Relaxed structures from a DFT study of these cases:
- tetrakis(dimethylamido)zirconium adsorbed on amorphous Si3N4 with 4.3 NH2 and 4.3 NH per nm²
- the reaction N-H* + Zr(NMe2)4 → N-Zr(NMe2)3* + HNMe2 (Zr(NMe2)4 = tetrakis(dimethylamido)zirconium) on amorphous Si3N4 with 4.3 NH2 and 4.3 NH per nm²
- the reaction Zr(NMe2)4 → ZrC8H24N4* (in which the surface's N-Si bond parts; Zr(NMe2)4 = tetrakis(dimethylamido)zirconium) on amorphous Si3N4 with 4.3 NH2 and 4.3 NH per nm²

They can include metastable forms and reference structures, such as a clean host or a free molecule. Learned potentials proposed many of the starting structures, and made any amorphous part.

A slab (C6H45N49Si31Zr), relaxed in r2SCAN+rVV10 with the first 39 atoms held:
132
Lattice="10.7284 0 0 0.5929 10.8538 0 0 0 32.5" pbc="T T F"
H 2.188 4.547 6
H 5.754 2.33 6.18
H 10.494 4.26 6.169
H 3.997 7.335 6.398
H 6.981 8.052 6.418
H 3.483 2.948 6.589
H 6.258 10.457 6.727
H 5.228 4.858 6.786
Si 1.007 4.578 6.898
H 1.956 8.568 7.009
H 10.335 1.802 7.178
N 3.734 6.919 7.282
Si 5.192 1.868 7.478
N 3.711 2.662 7.536
N 8.811 6.255 7.483
H 2.967 10.382 7.474
N 5.474 0.144 7.553
H 8.732 0.884 7.606
H 11.187 8.916 7.608
N 0.959 6.191 7.706
Si 7.428 7.49 7.714
N 8.138 0.096 7.828
Si 4.791 5.75 7.882
Si 2.231 7.385 7.867
N 10.335 8.554 8.019
N 1.193 3.546 8.276
Si 10.277 6.88 8.401
N 3.258 10.443 8.433
Si 10.619 2.415 8.501
N 6.178 6.616 8.522
Si 6.696 0.455 8.708
N 6.376 2.136 8.84
Si 2.89 3.427 8.774
Si 9.291 9.658 8.783
Si 8.696 4.95 8.914
N 7.897 8.588 8.904
N 9.094 3.269 8.985
N 3.942 4.813 9.137
N 2.371 7.853 9.543
N 0.54 1.134 9.547
Si 2.256 0.795 9.61
Si 3.48 9.263 9.64
N 9.786 5.984 9.785
Si 7.498 3.025 9.854
N 7.28 4.748 9.904
N 3.068 2.265 10.001
N 4.981 8.642 9.996
Si 6.631 8.931 10.014
Si 6.416 6.202 10.22
N 7.102 10.533 10.343
N 9.65 10.519 10.298
Si 3.94 5.075 10.825
N 3.406 10.568 10.815
Si 10.526 0.262 10.882
Si 2.012 7.08 11.116
N 5.004 6.276 11.23
N 6.941 7.641 11.159
N 2.339 5.346 11.345
Si 10.051 5.744 11.435
N 7.775 2.434 11.46
Si 8.436 10.3 11.488
Si 3.673 2.438 11.612
N 4.67 3.767 11.58
Si 4.801 7.951 11.635
N 0.966 9.669 11.598
N 10.527 4.093 11.733
N 0.423 7.033 11.752
N 3.089 8.023 12.144
N 10.483 1.349 12.242
N 4.728 1.25 12.252
Si 1.413 4.232 12.332
N 8.979 8.815 12.288
Si 4.336 10.705 12.285
Si 9.418 2.789 12.353
H 5.142 3.997 12.449
Si 10.646 8.549 12.394
Si 6.458 1.743 12.54
N 8.764 6.024 12.527
N 2.242 2.708 12.592
Si 7.919 7.486 12.571
N 5.226 9.289 12.708
Si 2.134 9.356 12.837
N 7.26 0.256 12.87
H 6.188 9.585 12.858
Si 1.25 1.391 13.183
H 8.598 5.258 13.185
N 2.896 10.839 13.33
H 3.589 5.634 13.729
H 7.636 0.015 13.775
N 6.281 2.819 13.842
N 0.85 8.792 13.863
N 9.203 3.254 13.95
N 1.238 4.819 14.018
N 7.068 7.486 14.043
H 7.021 3.47 14.069
H 5.298 5.5 14.127
H 1.492 5.797 14.123
H 10.967 4.742 14.248
H 6.272 8.054 14.277
H 5.45 2.903 14.408
H 8.605 2.654 14.51
H 10.582 2.469 14.615
C 4.294 5.625 14.557
H 0.939 8.121 14.612
N 0.784 1.938 14.79
H 7.322 6.837 14.769
H 4.279 6.63 15.014
H 3.98 1.28 15.101
H 0.607 1.151 15.409
N 3.991 4.596 15.527
Zr 2.269 3.45 15.777
H 6.024 4.423 16.126
C 3.949 1.022 16.168
H 4.188 10.835 16.218
H 4.985 1.048 16.542
C 5.022 4.59 16.554
N 3.092 1.932 16.899
H 5.062 5.559 17.077
H 10.578 2.905 17.205
N 1.25 4.479 17.193
H 4.833 3.812 17.294
H 9.865 4.512 17.369
H 2.434 6.188 17.397
H 0.686 6.49 17.5
C 10.731 3.895 17.648
C 1.489 5.784 17.763
C 3.027 1.604 18.301
H 2.64 0.586 18.468
H 10.72 3.769 18.74
H 4.022 1.644 18.773
H 2.378 2.307 18.827
H 1.535 5.743 18.86

A slab (C6H45N49Si31Zr), relaxed in r2SCAN+rVV10 with the first 39 atoms held:
132
Lattice="10.7284 0 0 0.5929 10.8538 0 0 0 32.5" pbc="T T F"
H 2.188 4.547 6
H 5.754 2.33 6.18
H 10.494 4.26 6.169
H 3.997 7.335 6.398
H 6.981 8.052 6.418
H 3.483 2.948 6.589
H 6.258 10.457 6.727
H 5.228 4.858 6.786
Si 1.007 4.578 6.898
H 1.956 8.568 7.009
H 10.335 1.802 7.178
N 3.734 6.919 7.282
Si 5.192 1.868 7.478
N 3.711 2.662 7.536
N 8.811 6.255 7.483
H 2.967 10.382 7.474
N 5.474 0.144 7.553
H 8.732 0.884 7.606
H 11.187 8.916 7.608
N 0.959 6.191 7.706
Si 7.428 7.49 7.714
N 8.138 0.096 7.828
Si 4.791 5.75 7.882
Si 2.231 7.385 7.867
N 10.335 8.554 8.019
N 1.193 3.546 8.276
Si 10.277 6.88 8.401
N 3.258 10.443 8.433
Si 10.619 2.415 8.501
N 6.178 6.616 8.522
Si 6.696 0.455 8.708
N 6.376 2.136 8.84
Si 2.89 3.427 8.774
Si 9.291 9.658 8.783
Si 8.696 4.95 8.914
N 7.897 8.588 8.904
N 9.094 3.269 8.985
N 3.942 4.813 9.137
N 2.371 7.853 9.543
Si 2.255 0.795 9.612
N 0.538 1.141 9.559
Si 3.476 9.264 9.64
Si 7.491 3.032 9.848
N 9.794 5.969 9.788
N 7.279 4.752 9.905
N 3.078 2.259 9.99
N 4.977 8.64 9.995
Si 6.626 8.932 10.013
Si 6.409 6.207 10.221
N 7.104 10.534 10.34
N 9.653 10.525 10.301
Si 3.934 5.078 10.821
N 3.398 10.564 10.812
Si 10.532 0.265 10.9
Si 2.002 7.083 11.113
N 4.999 6.278 11.233
N 6.945 7.641 11.152
N 2.326 5.346 11.315
Si 10.043 5.755 11.448
N 7.768 2.457 11.47
Si 8.437 10.303 11.487
Si 3.657 2.441 11.608
N 4.67 3.767 11.576
Si 4.78 7.953 11.637
N 0.962 9.671 11.609
N 0.411 7.042 11.744
N 10.505 4.105 11.809
N 4.714 1.244 12.232
N 3.076 8.019 12.15
N 10.476 1.353 12.266
Si 9.412 2.753 12.279
Si 1.427 4.245 12.347
N 8.972 8.824 12.303
Si 4.315 10.704 12.289
Si 10.642 8.553 12.405
Si 6.419 1.737 12.543
H 5.089 4.018 12.464
N 8.764 6.05 12.547
N 2.23 2.722 12.562
Si 7.901 7.504 12.572
N 5.217 9.29 12.7
H 6.18 9.585 12.843
N 7.265 0.276 12.861
Si 2.127 9.364 12.855
H 8.503 5.272 13.147
Si 1.259 1.437 13.271
N 2.894 10.84 13.33
H 3.771 5.362 13.735
H 8.178 10.848 13.775
N 6.213 2.753 13.894
N 9.007 3.191 13.91
N 0.842 8.785 13.871
N 1.339 4.953 13.983
H 1.846 5.832 14.04
N 7.005 7.462 14.019
H 6.824 3.529 14.092
H 0.377 5.178 14.225
H 6.236 8.068 14.253
H 8.382 2.547 14.383
H 5.322 2.831 14.372
H 9.876 3.156 14.449
H 5.4 5.341 14.383
H 0.932 8.122 14.626
C 4.338 5.405 14.663
N 0.911 2.013 14.822
H 7.404 7.013 14.828
H 4.208 6.421 15.083
H 0.469 1.327 15.43
N 3.956 4.367 15.596
H 3.332 0.882 15.932
Zr 2.049 3.482 15.903
H 5.944 4.184 16.326
C 4.918 4.361 16.691
H 11.073 6.771 16.69
H 2.087 6.423 16.776
C 3.27 0.97 17.023
N 0.86 4.74 17.003
H 9.471 4.855 17.049
H 4.939 5.329 17.219
C 1.11 6.149 17.187
H 2.756 0.065 17.385
H 4.297 0.943 17.423
N 2.573 2.178 17.416
H 10.158 3.253 17.372
H 4.679 3.585 17.418
C 10.309 4.325 17.531
H 1.106 6.435 18.25
H 10.233 4.511 18.613
C 2.458 2.284 18.849
H 1.919 3.193 19.12
H 1.924 1.423 19.282
H 3.446 2.318 19.337

A slab (C8H52N50Si31Zr), relaxed in r2SCAN+rVV10 with the first 39 atoms held:
142
Lattice="10.7284 0 0 0.5929 10.8538 0 0 0 32.5" pbc="T T F"
H 2.188 4.547 6
H 5.754 2.33 6.18
H 10.494 4.26 6.169
H 3.997 7.335 6.398
H 6.981 8.052 6.418
H 3.483 2.948 6.589
H 6.258 10.457 6.727
H 5.228 4.858 6.786
Si 1.007 4.578 6.898
H 1.956 8.568 7.009
H 10.335 1.802 7.178
N 3.734 6.919 7.282
Si 5.192 1.868 7.478
N 3.711 2.662 7.536
N 8.811 6.255 7.483
H 2.967 10.382 7.474
N 5.474 0.144 7.553
H 8.732 0.884 7.606
H 11.187 8.916 7.608
N 0.959 6.191 7.706
Si 7.428 7.49 7.714
N 8.138 0.096 7.828
Si 4.791 5.75 7.882
Si 2.231 7.385 7.867
N 10.335 8.554 8.019
N 1.193 3.546 8.275
Si 10.277 6.88 8.401
N 3.258 10.443 8.433
Si 10.619 2.415 8.501
N 6.178 6.616 8.522
Si 6.696 0.455 8.708
N 6.376 2.136 8.839
Si 2.89 3.427 8.774
Si 9.291 9.658 8.783
Si 8.696 4.95 8.914
N 7.897 8.588 8.904
N 9.094 3.269 8.985
N 3.942 4.813 9.137
N 2.371 7.853 9.543
Si 2.207 0.773 9.617
N 0.486 1.082 9.572
Si 3.51 9.248 9.632
Si 7.553 2.99 9.762
N 9.795 5.966 9.776
N 7.273 4.703 9.922
N 3.056 2.228 10.015
N 5.032 8.672 10.049
Si 6.719 8.966 10.112
Si 6.465 6.226 10.226
N 7.014 10.67 10.293
N 9.58 10.45 10.391
Si 3.937 5.059 10.849
N 3.316 10.524 10.825
Si 10.521 0.109 10.951
Si 1.942 7.05 11.135
N 8.076 2.147 11.187
N 5.042 6.252 11.222
N 7.069 7.631 11.169
Si 7.723 0.406 11.261
N 2.328 5.309 11.336
H 5.551 3.568 11.441
Si 10.003 5.68 11.427
Si 4.753 7.907 11.64
Si 3.6 2.379 11.674
N 4.589 3.738 11.716
N 10.539 4.033 11.678
N 0.84 9.52 11.745
N 11.086 6.95 11.834
Si 9.537 2.66 12.129
N 3.058 7.962 12.151
N 10.535 1.252 12.282
Si 4.174 10.576 12.323
Si 1.399 4.206 12.368
N 8.614 5.807 12.405
N 4.522 1.137 12.472
N 2.185 2.67 12.62
Si 7.893 7.334 12.702
Si 10.523 8.416 12.664
N 5.181 9.219 12.737
H 6.16 9.495 12.738
N 7.261 0.265 12.925
Si 2.056 9.219 12.924
N 8.93 8.588 13.017
H 8.487 5.084 13.1
Si 1.262 1.332 13.299
H 8.183 10.191 13.291
H 5.564 3.471 13.427
N 2.802 10.705 13.37
Si 5.92 1.156 13.49
N 8.996 3.1 13.728
H 7.171 3.16 13.752
N 6.198 2.831 13.914
H 6.285 6.129 13.913
N 1.119 4.777 13.99
H 0.78 5.731 14.038
N 6.818 6.984 14.021
N 0.914 8.609 14.021
H 9.669 3.73 14.16
H 6.179 7.707 14.321
H 8.88 2.311 14.356
H 4.001 4.572 14.435
H 1.908 4.683 14.615
H 1.049 7.946 14.767
N 0.981 1.709 14.948
H 4.426 6.182 15.029
H 4.665 10.053 15.13
N 5.674 0.598 15.206
H 0.604 2.618 15.177
H 3.563 0.874 15.348
C 4.19 5.154 15.341
H 7.135 9.493 15.287
H 0.57 0.978 15.513
H 8.281 10.815 15.48
C 4.326 0.143 15.618
C 7.267 10.491 15.717
H 3.251 5.219 15.919
N 5.234 4.563 16.131
H 8.137 4.882 16.156
Zr 6.082 2.71 16.278
H 9.708 4.087 16.311
H 4.317 0.01 16.699
N 8.049 2.88 16.83
C 8.709 4.175 16.763
H 7.154 10.407 16.803
H 5.964 6.323 17.042
H 9.841 1.806 17.12
H 3.259 3.051 17.308
C 5.53 5.35 17.314
H 8.376 0.939 17.586
C 8.846 1.925 17.571
H 8.847 4.61 17.764
N 5.017 2.089 17.948
H 4.629 5.525 17.921
H 2.988 1.466 18.039
H 6.254 4.837 17.957
C 3.605 2.377 18.096
H 8.998 2.241 18.614
H 6.548 1.015 18.912
H 4.959 0.227 18.972
C 5.475 1.204 18.993
H 3.394 2.851 19.067
H 5.294 1.634 19.99

A slab (H28N46Si31), relaxed in r2SCAN+rVV10 with the first 39 atoms held:
105
Lattice="10.7284 0 0 0.5929 10.8538 0 0 0 32.5" pbc="T T F"
H 2.188 4.547 6
H 5.754 2.33 6.18
H 10.494 4.26 6.169
H 3.997 7.335 6.398
H 6.981 8.052 6.418
H 3.483 2.948 6.589
H 6.258 10.457 6.727
H 5.228 4.858 6.786
Si 1.007 4.578 6.898
H 1.956 8.568 7.009
H 10.335 1.802 7.178
N 3.734 6.919 7.282
Si 5.192 1.868 7.478
N 3.711 2.662 7.536
N 8.811 6.255 7.483
H 2.967 10.382 7.474
N 5.474 0.144 7.553
H 8.732 0.884 7.606
H 11.187 8.916 7.608
N 0.959 6.191 7.706
Si 7.428 7.49 7.714
N 8.138 0.096 7.828
Si 4.791 5.75 7.882
Si 2.231 7.385 7.867
N 10.335 8.554 8.019
N 1.193 3.546 8.276
Si 10.277 6.88 8.401
N 3.258 10.443 8.433
Si 10.619 2.415 8.501
N 6.178 6.616 8.522
Si 6.696 0.455 8.708
N 6.376 2.136 8.84
Si 2.89 3.427 8.774
Si 9.291 9.658 8.783
Si 8.696 4.95 8.914
N 7.897 8.588 8.904
N 9.094 3.269 8.985
N 3.942 4.813 9.137
N 2.371 7.853 9.543
Si 2.205 0.774 9.621
N 0.483 1.08 9.579
Si 3.51 9.249 9.63
Si 7.537 2.995 9.781
N 9.812 5.95 9.785
N 7.29 4.713 9.935
N 3.046 2.24 10.011
N 5.032 8.668 10.045
Si 6.715 8.97 10.107
Si 6.456 6.212 10.223
N 7.023 10.662 10.285
N 9.585 10.413 10.41
Si 3.95 5.055 10.835
N 3.306 10.517 10.826
Si 10.516 0.113 10.956
Si 1.964 7.045 11.118
N 8.093 2.133 11.178
N 5.04 6.257 11.224
N 7.073 7.631 11.174
Si 7.722 0.378 11.291
N 2.327 5.316 11.296
Si 10.028 5.662 11.446
N 4.636 3.715 11.624
Si 4.746 7.91 11.639
Si 3.598 2.405 11.65
N 10.565 4.032 11.775
N 11.102 6.954 11.816
N 0.872 9.54 11.773
N 3.062 7.969 12.147
Si 9.519 2.663 12.16
N 10.522 1.246 12.291
Si 4.189 10.577 12.311
N 4.52 1.141 12.375
Si 1.469 4.229 12.409
H 5.124 3.987 12.467
N 8.674 5.829 12.471
N 2.197 2.648 12.625
Si 7.839 7.284 12.687
Si 10.631 8.387 12.653
N 5.189 9.221 12.726
H 6.161 9.524 12.794
N 7.242 0.244 12.923
Si 2.106 9.243 12.947
H 8.405 5.015 13.015
N 9 8.491 13.021
Si 6.012 1.282 13.139
Si 1.246 1.339 13.278
H 8.662 9.403 13.34
N 2.846 10.734 13.395
N 8.851 3.036 13.73
N 1.563 4.936 13.972
N 6.715 7.033 13.963
N 0.956 8.606 14.03
H 8.527 2.16 14.135
H 1.274 5.898 14.067
H 6.009 7.728 14.162
N 5.948 2.486 14.295
H 9.589 3.374 14.343
H 5.075 2.935 14.526
H 6.769 3.011 14.563
H 1.234 4.371 14.742
H 7.126 6.71 14.829
H 1.094 7.98 14.805
N 0.736 1.827 14.858
H 10.731 1.242 15.242
H 1.493 1.847 15.531

A slab (C8H52N50Si31Zr), relaxed in r2SCAN+rVV10 with the first 39 atoms held:
142
Lattice="10.7284 0 0 0.5929 10.8538 0 0 0 32.5" pbc="T T F"
H 2.188 4.547 6
H 5.754 2.33 6.18
H 10.494 4.26 6.169
H 3.997 7.335 6.398
H 6.981 8.052 6.418
H 3.483 2.948 6.589
H 6.258 10.457 6.727
H 5.228 4.858 6.786
Si 1.007 4.578 6.898
H 1.956 8.568 7.009
H 10.335 1.802 7.178
N 3.734 6.919 7.282
Si 5.192 1.868 7.478
N 3.711 2.662 7.536
N 8.811 6.255 7.483
H 2.967 10.382 7.474
N 5.474 0.144 7.553
H 8.732 0.884 7.606
H 11.187 8.916 7.608
N 0.959 6.191 7.706
Si 7.428 7.49 7.714
N 8.138 0.096 7.828
Si 4.791 5.75 7.882
Si 2.231 7.385 7.867
N 10.335 8.554 8.019
N 1.193 3.546 8.275
Si 10.277 6.88 8.401
N 3.258 10.443 8.433
Si 10.619 2.415 8.501
N 6.178 6.616 8.522
Si 6.696 0.455 8.708
N 6.376 2.136 8.839
Si 2.89 3.427 8.774
Si 9.291 9.658 8.783
Si 8.696 4.95 8.914
N 7.897 8.588 8.904
N 9.094 3.269 8.985
N 3.942 4.813 9.137
N 2.371 7.853 9.543
Si 2.207 0.773 9.617
N 0.486 1.082 9.572
Si 3.51 9.248 9.632
Si 7.553 2.99 9.761
N 9.795 5.966 9.775
N 7.273 4.703 9.922
N 3.056 2.228 10.015
N 5.032 8.672 10.049
Si 6.719 8.967 10.112
Si 6.465 6.226 10.226
N 7.014 10.67 10.293
N 9.58 10.449 10.391
Si 3.937 5.059 10.849
N 3.315 10.524 10.825
Si 10.521 0.109 10.951
Si 1.943 7.051 11.135
N 8.076 2.147 11.187
N 5.042 6.252 11.221
N 7.068 7.631 11.169
Si 7.724 0.406 11.261
N 2.329 5.309 11.337
H 5.55 3.567 11.437
Si 10.003 5.68 11.426
Si 4.754 7.907 11.64
Si 3.6 2.379 11.674
N 4.59 3.738 11.715
N 10.54 4.033 11.676
N 0.84 9.52 11.745
N 11.087 6.95 11.833
Si 9.538 2.66 12.128
N 3.059 7.963 12.151
N 10.536 1.252 12.281
Si 4.175 10.576 12.323
Si 1.399 4.207 12.368
N 8.615 5.808 12.405
N 4.522 1.137 12.472
N 2.186 2.671 12.62
Si 7.893 7.334 12.702
Si 10.524 8.416 12.664
N 5.182 9.219 12.738
H 6.16 9.496 12.738
N 7.261 0.264 12.924
Si 2.057 9.22 12.924
N 8.93 8.587 13.016
H 8.484 5.081 13.096
Si 1.262 1.332 13.299
H 8.184 10.19 13.291
H 5.567 3.471 13.423
N 2.802 10.706 13.37
Si 5.921 1.156 13.489
N 8.996 3.102 13.727
H 7.174 3.159 13.75
N 6.199 2.831 13.912
H 6.292 6.124 13.919
N 1.116 4.778 13.989
H 0.779 5.734 14.037
N 6.819 6.983 14.022
N 0.914 8.609 14.021
H 9.669 3.733 14.157
H 6.175 7.703 14.32
H 8.881 2.313 14.356
H 3.978 4.534 14.442
H 1.899 4.68 14.62
H 1.049 7.948 14.768
N 0.979 1.712 14.948
H 4.416 6.158 14.991
H 4.66 10.06 15.132
N 5.674 0.599 15.206
H 0.603 2.623 15.171
H 3.564 0.884 15.347
C 4.178 5.139 15.331
H 7.126 9.49 15.287
H 0.558 0.985 15.509
H 8.279 10.807 15.48
C 4.324 0.15 15.618
C 7.264 10.487 15.717
H 3.245 5.222 15.917
N 5.227 4.561 16.125
H 8.138 4.88 16.151
Zr 6.084 2.713 16.275
H 9.709 4.089 16.314
H 4.313 0.019 16.7
N 8.051 2.878 16.828
C 8.708 4.174 16.762
H 7.151 10.403 16.802
H 5.953 6.333 17.017
H 9.844 1.81 17.129
H 3.268 3.085 17.328
C 5.525 5.36 17.298
H 8.378 0.938 17.583
C 8.845 1.925 17.573
H 8.842 4.612 17.763
N 5.017 2.097 17.945
H 6.253 4.855 17.944
H 4.625 5.537 17.908
H 2.983 1.495 18.043
C 3.61 2.398 18.106
H 8.99 2.24 18.617
H 6.543 0.996 18.888
H 4.945 0.228 18.956
C 5.473 1.198 18.979
H 3.411 2.863 19.084
H 5.307 1.622 19.981
